Relaxed structures: P3121 GaPO4(10-10) on P3121 GeO2(10-10)

1 cell of GaPO4(10-10) on 2 of GeO2(10-10), with [1-210] along [1-210]; the film is strained by +2.5% and +1.8% in the plane and −1.4% along its normal. The learned potential PET-MAD placed the film on the substrate, for up to three pairs of terminations. DFT then relaxed up to 6 Å on each side of the interface, with the rest of the substrate held and the rest of the film rigid, and the same atoms of each slab alone.

The interface (15 Ga, 30 Ge, 120 O and 15 P atoms), relaxed in r2SCAN+rVV10:
180
Lattice="4.9275 0 0 0 11.3015 0 0 0 57.6" pbc="T T F"
O 3.991 3.279 6.75
O 3.991 8.929 6.75
O 3.441 0.476 6.784
O 3.441 6.126 6.784
Ge 4.143 1.817 7.686
Ge 3.369 4.616 7.672
Ge 4.143 7.468 7.686
Ge 3.369 10.267 7.672
O 0.864 1.375 8.035
O 0.864 7.026 8.035
O 1.721 4.321 8.164
O 1.721 9.972 8.164
Ge 0.915 5.577 9.05
Ge 0.915 11.227 9.05
O 3.461 2.227 9.225
O 4.221 4.967 9.206
O 3.461 7.878 9.225
O 4.221 10.618 9.206
O 1.617 0.401 10.556
O 1.617 6.052 10.556
Ge 2.655 1.804 10.707
Ge 2.655 7.455 10.707
O 1.708 3.222 11.054
O 1.708 8.873 11.054
O 3.76 1.395 12.009
O 3.76 7.046 12.009
O 4.369 4.255 12.361
O 4.369 9.906 12.361
Ge 1.1 3.767 12.595
Ge 1.1 9.418 12.595
Ge 3.564 0 13.052
Ge 3.564 5.651 13.052
O 1.905 5.162 13.286
O 1.905 10.813 13.286
O 1.296 2.372 13.638
O 1.296 8.023 13.638
O 4.19 0.488 14.606
O 4.19 6.139 14.606
Ge 0.264 1.884 14.957
Ge 0.264 7.534 14.957
O 4.19 3.279 15.309
O 4.19 8.93 15.309
O 1.296 1.395 16.277
O 1.296 7.046 16.277
O 1.905 4.255 16.628
O 1.905 9.906 16.628
Ge 3.564 3.767 16.863
Ge 3.564 9.418 16.863
Ge 1.1 0 17.319
Ge 1.1 5.651 17.319
O 4.369 5.162 17.554
O 4.369 10.813 17.554
O 3.76 2.372 17.905
O 3.76 8.023 17.905
O 1.726 0.488 18.873
O 1.726 6.139 18.873
Ge 2.727 1.884 19.225
Ge 2.727 7.534 19.225
O 1.726 3.279 19.576
O 1.726 8.93 19.576
O 3.76 1.395 20.544
O 3.76 7.046 20.544
O 4.369 4.255 20.896
O 4.369 9.906 20.896
Ge 1.1 3.767 21.13
Ge 1.1 9.418 21.13
Ge 3.571 5.67 21.604
Ge 3.575 11.299 21.575
O 1.919 5.142 21.844
O 1.925 10.802 21.806
O 1.29 2.305 22.021
O 1.271 8.035 22.228
O 4.353 0.307 23.096
O 4.1 6.282 23.16
Ge 0.494 1.642 23.405
Ge 0.333 7.53 23.627
O 4.384 2.892 24.039
O 1.921 1.133 24.24
O 4.726 9.037 24.328
O 1.952 3.959 24.886
O 1.192 6.668 24.894
Ge 3.421 3.2 25.452
Ge 0.98 5.148 25.698
Ge 2.103 0.48 25.852
Ge 4.58 9.781 25.929
O 2.895 10.252 25.96
O 0.446 0.04 26.229
O 4.386 4.469 26.226
O 2.973 1.876 26.545
O 0.05 8.589 27.077
O 1.784 5.441 27.246
O 3.791 6.356 28.444
P 2.323 5.999 28.558
Ga 4.811 7.903 28.696
O 1.529 7.172 29.102
O 2.528 10.103 29.381
O 2.163 4.805 29.557
O 4.341 8.552 30.324
P 3.384 9.776 30.527
O 4.277 10.967 30.992
Ga 2.75 4.89 31.221
O 4.444 5.588 31.314
O 2.551 9.336 31.826
O 2.525 3.316 32.021
O 1.726 6.289 32.32
O 1.796 0.956 32.366
Ga 0.142 0.184 32.5
P 0.19 5.976 32.631
P 2.631 2.087 32.946
Ga 2.773 7.96 32.917
O 4.082 1.639 33.125
O 4.435 7.199 33.241
O 0.101 4.765 33.551
O 0.212 10.053 33.675
O 2.118 2.533 34.331
O 1.992 8.416 34.507
Ga 1.129 3.994 34.841
P 1.124 9.642 34.842
O 1.992 10.869 35.172
O 2.112 5.461 35.342
O 0.219 9.22 36.005
O 0.103 3.331 36.193
O 4.369 0.899 36.518
O 4.123 6.343 36.504
Ga 2.684 0.238 36.72
P 2.671 5.888 36.709
P 0.214 2.094 37.104
Ga 0.218 7.745 37.094
O 1.666 1.642 37.312
O 1.905 7.085 37.3
O 2.57 4.649 37.619
O 2.685 10.068 37.814
O 4.582 2.533 38.467
O 4.456 8.416 38.642
Ga 3.592 3.994 38.977
P 3.587 9.642 38.977
O 4.455 10.869 39.308
O 4.575 5.461 39.478
O 2.683 9.22 40.14
O 2.567 3.331 40.329
O 1.659 6.343 40.639
O 1.905 0.899 40.653
P 0.208 5.888 40.844
Ga 0.22 0.238 40.856
P 2.677 2.094 41.239
Ga 2.682 7.745 41.229
O 4.13 1.642 41.447
O 4.369 7.085 41.435
O 0.107 4.649 41.755
O 0.221 10.068 41.95
O 2.118 2.533 42.602
O 1.992 8.416 42.778
Ga 1.129 3.994 43.112
P 1.124 9.642 43.113
O 1.992 10.869 43.444
O 2.112 5.461 43.614
O 0.221 9.234 44.286
O 0.147 3.261 44.473
O 4.447 0.825 44.675
O 4.098 6.341 44.796
Ga 2.794 0.039 45.012
P 2.654 5.882 44.996
P 0.224 2.009 45.335
Ga 0.169 7.777 45.426
O 1.814 6.997 45.6
O 1.748 1.682 45.656
O 2.596 4.631 45.894
O 2.6 9.932 46.074
O 4.47 2.332 46.681
Ga 2.789 3.117 46.814
O 4.322 8.316 46.942
P 3.469 9.544 47.358
O 4.491 10.763 47.385
O 2.283 3.232 48.489
O 2.688 9.363 48.576
Ga 4.85 0.573 48.713
O 1.666 0.861 48.773
P 2.324 2.061 49.575
O 3.82 1.617 49.676
O 1.696 2.448 50.825

The strained slab of P3121 GaPO4(10-10) alone (15 Ga, 60 O and 15 P atoms), relaxed in r2SCAN+rVV10:
90
Lattice="4.9275 0 0 0 11.3015 0 0 0 38.4" pbc="T T F"
O 1.953 5.126 7.182
P 2.144 5.893 8.397
O 1.426 7.293 8.478
O 3.623 6.191 8.834
Ga 4.717 7.578 9.11
O 3.689 9.176 9.283
O 1.608 5.095 9.71
P 4.036 9.333 10.771
O 0.14 8.203 10.977
O 4.526 10.762 11.05
Ga 2.581 4.901 11.146
O 4.249 5.578 11.457
O 2.82 9.079 11.731
O 2.467 3.331 12.041
O 1.813 0.944 12.415
O 1.569 6.236 12.459
Ga 0.15 0.225 12.589
P 0.037 5.909 12.762
P 2.609 2.123 12.972
Ga 2.637 7.796 12.977
O 4.072 1.676 13.111
O 4.276 7.066 13.48
O 0.01 4.642 13.615
O 0.214 10.057 13.711
O 2.104 2.532 14.376
O 1.978 8.415 14.552
Ga 1.114 3.994 14.886
P 1.109 9.642 14.887
O 1.977 10.869 15.217
O 2.097 5.461 15.387
O 0.205 9.22 16.05
O 0.088 3.33 16.238
O 4.109 6.342 16.549
O 4.355 0.898 16.563
Ga 2.67 0.237 16.765
P 2.657 5.887 16.754
P 0.199 2.094 17.149
Ga 0.204 7.744 17.139
O 1.891 7.085 17.345
O 1.652 1.642 17.357
O 2.556 4.648 17.664
O 2.671 10.067 17.859
O 4.567 2.532 18.512
O 4.441 8.415 18.688
Ga 3.578 3.994 19.022
P 3.573 9.642 19.022
O 4.441 10.869 19.353
O 4.561 5.461 19.523
O 2.668 9.22 20.185
O 2.552 3.33 20.374
O 1.891 0.898 20.698
O 1.645 6.342 20.684
Ga 0.206 0.237 20.901
P 0.193 5.887 20.889
P 2.663 2.094 21.284
Ga 2.668 7.744 21.274
O 4.115 1.642 21.492
O 4.355 7.085 21.48
O 0.092 4.648 21.8
O 0.207 10.067 21.995
O 2.104 2.532 22.647
O 1.978 8.415 22.823
Ga 1.114 3.994 23.157
P 1.109 9.642 23.158
O 1.977 10.869 23.488
O 2.097 5.461 23.659
O 0.207 9.234 24.331
O 0.133 3.261 24.518
O 4.433 0.824 24.72
O 4.084 6.341 24.841
P 2.639 5.881 25.041
Ga 2.78 0.038 25.057
P 0.209 2.008 25.38
Ga 0.154 7.776 25.471
O 1.8 6.997 25.645
O 1.734 1.682 25.701
O 2.582 4.631 25.939
O 2.586 9.932 26.119
O 4.455 2.332 26.726
Ga 2.775 3.117 26.859
O 4.308 8.316 26.987
P 3.454 9.544 27.403
O 4.477 10.762 27.43
O 2.269 3.231 28.534
O 2.673 9.363 28.621
Ga 4.836 0.573 28.758
O 1.651 0.86 28.818
P 2.309 2.061 29.619
O 3.806 1.616 29.721
O 1.682 2.447 30.87

The interface (15 Ga, 30 Ge, 120 O and 15 P atoms), relaxed in r2SCAN+rVV10:
180
Lattice="4.9275 0 0 0 11.3015 0 0 0 57.6" pbc="T T F"
O 1.282 1.756 6.952
O 1.282 7.407 6.952
O 1.879 4.441 7.356
O 1.879 10.092 7.356
Ge 1.12 0.377 7.832
Ge 1.12 6.028 7.832
Ge 3.36 4.082 8.093
Ge 3.36 9.733 8.093
O 4.401 5.41 8.206
O 4.401 11.06 8.206
O 3.791 2.586 8.785
O 3.791 8.236 8.785
O 1.827 0.457 9.509
O 1.827 6.108 9.509
Ge 2.71 1.862 10.003
Ge 2.71 7.513 10.003
O 1.727 3.269 10.368
O 1.727 8.92 10.368
O 3.753 1.383 11.313
O 3.753 7.033 11.313
O 4.374 4.265 11.67
O 4.374 9.915 11.67
Ge 1.099 3.767 11.919
Ge 1.099 9.418 11.919
Ge 3.564 0 12.369
Ge 3.564 5.651 12.369
O 1.905 5.162 12.603
O 1.905 10.813 12.603
O 1.296 2.372 12.954
O 1.296 8.023 12.954
O 4.19 0.488 13.922
O 4.19 6.139 13.922
Ge 0.264 1.884 14.274
Ge 0.264 7.534 14.274
O 4.19 3.279 14.626
O 4.19 8.93 14.626
O 1.296 1.395 15.593
O 1.296 7.046 15.593
O 1.905 4.255 15.945
O 1.905 9.906 15.945
Ge 3.564 3.767 16.179
Ge 3.564 9.418 16.179
Ge 1.1 0 16.636
Ge 1.1 5.651 16.636
O 4.369 5.162 16.87
O 4.369 10.813 16.87
O 3.76 2.372 17.222
O 3.76 8.023 17.222
O 1.726 0.488 18.189
O 1.726 6.139 18.189
Ge 2.727 1.884 18.541
Ge 2.727 7.534 18.541
O 1.726 3.279 18.893
O 1.726 8.93 18.893
O 3.76 1.395 19.861
O 3.76 7.046 19.861
O 4.369 4.255 20.212
O 4.369 9.906 20.212
Ge 1.1 3.767 20.447
Ge 1.1 9.418 20.447
Ge 3.564 0 20.903
Ge 3.564 5.651 20.903
O 1.905 5.162 21.137
O 1.905 10.813 21.137
O 1.296 2.372 21.489
O 1.296 8.023 21.489
O 4.255 0.442 22.443
O 4.216 6.1 22.444
Ge 0.34 1.815 22.845
Ge 0.339 7.444 22.812
O 4.293 8.788 23.348
O 4.23 3.106 23.391
O 1.526 6.853 23.923
O 1.46 1.341 24.111
O 2.016 9.827 24.523
O 2.07 4.196 24.842
Ge 3.685 9.432 24.834
Ge 3.725 3.665 24.962
Ge 1.251 5.695 25.196
Ge 1.267 11.267 25.172
O 4.526 5.168 25.322
O 4.504 10.897 25.331
O 3.889 2.374 26.163
O 3.857 8.342 26.178
O 1.486 6.698 26.6
O 2.028 0.236 26.728
Ge 2.682 1.759 27.28
O 1.406 2.897 27.335
Ge 2.85 7.504 27.307
O 3.902 6.101 27.682
O 2.477 8.302 28.801
Ga 0.972 3.685 28.862
O 4.116 3.959 28.931
O 3.274 1.429 28.984
O 1.953 5.212 28.959
P 3.475 5.341 28.954
O 3.936 6.141 30.148
O 1.475 2.701 30.299
P 2.645 1.723 30.401
Ga 2.788 7.563 30.44
O 2.089 0.383 30.891
O 1.441 6.624 31.218
O 3.696 2.295 31.375
O 3.719 8.434 31.726
O 4.407 10.726 32.33
O 4.78 5.19 32.422
Ga 1.197 11.293 32.44
O 2.18 4.515 32.544
P 1.275 5.743 32.453
Ga 3.785 3.692 32.647
P 3.621 9.499 32.814
O 2.16 9.891 33.09
O 1.15 1.502 33.457
O 1.499 6.673 33.655
O 4.172 8.959 34.141
O 4.298 3.076 34.317
P 0.238 1.849 34.651
Ga 0.234 7.497 34.651
O 4.298 0.622 34.982
O 4.178 6.03 35.152
O 1.143 2.271 35.814
O 1.26 8.161 36.003
O 2.167 5.149 36.313
O 1.921 10.593 36.327
P 3.618 5.604 36.519
Ga 3.606 11.254 36.53
Ga 1.144 3.747 36.904
P 1.149 9.397 36.913
O 4.385 4.406 37.109
O 4.624 9.849 37.121
O 3.719 6.843 37.429
O 3.605 1.423 37.624
O 1.708 8.959 38.276
O 1.834 3.076 38.452
P 2.702 1.849 38.787
Ga 2.697 7.497 38.786
O 1.834 0.622 39.117
O 1.714 6.03 39.288
O 3.607 2.271 39.95
O 3.723 8.161 40.138
O 4.631 5.149 40.449
O 4.384 10.593 40.463
P 1.155 5.604 40.654
Ga 1.142 11.254 40.665
Ga 3.608 3.747 41.039
P 3.612 9.397 41.049
O 1.921 4.406 41.245
O 2.16 9.849 41.257
O 1.256 6.843 41.565
O 1.141 1.423 41.759
O 4.172 8.959 42.412
O 4.298 3.076 42.588
P 0.238 1.849 42.923
Ga 0.234 7.497 42.922
O 4.298 0.622 43.253
O 4.178 6.03 43.423
O 1.141 2.257 44.095
O 1.215 8.23 44.282
O 1.843 10.667 44.485
O 2.192 5.15 44.606
Ga 3.495 0.151 44.822
P 3.636 5.61 44.806
P 1.139 9.483 45.145
Ga 1.194 3.715 45.236
O 4.476 4.494 45.41
O 4.542 9.809 45.466
O 3.693 6.86 45.704
O 3.689 1.559 45.884
O 1.82 9.159 46.491
Ga 3.501 8.374 46.623
O 1.968 3.175 46.751
O 1.799 0.729 47.194
P 2.821 1.947 47.167
O 4.007 8.26 48.298
O 3.602 2.128 48.386
Ga 1.44 10.918 48.523
O 4.624 10.631 48.583
P 3.966 9.43 49.384
O 2.47 9.875 49.486
O 4.593 9.044 50.635
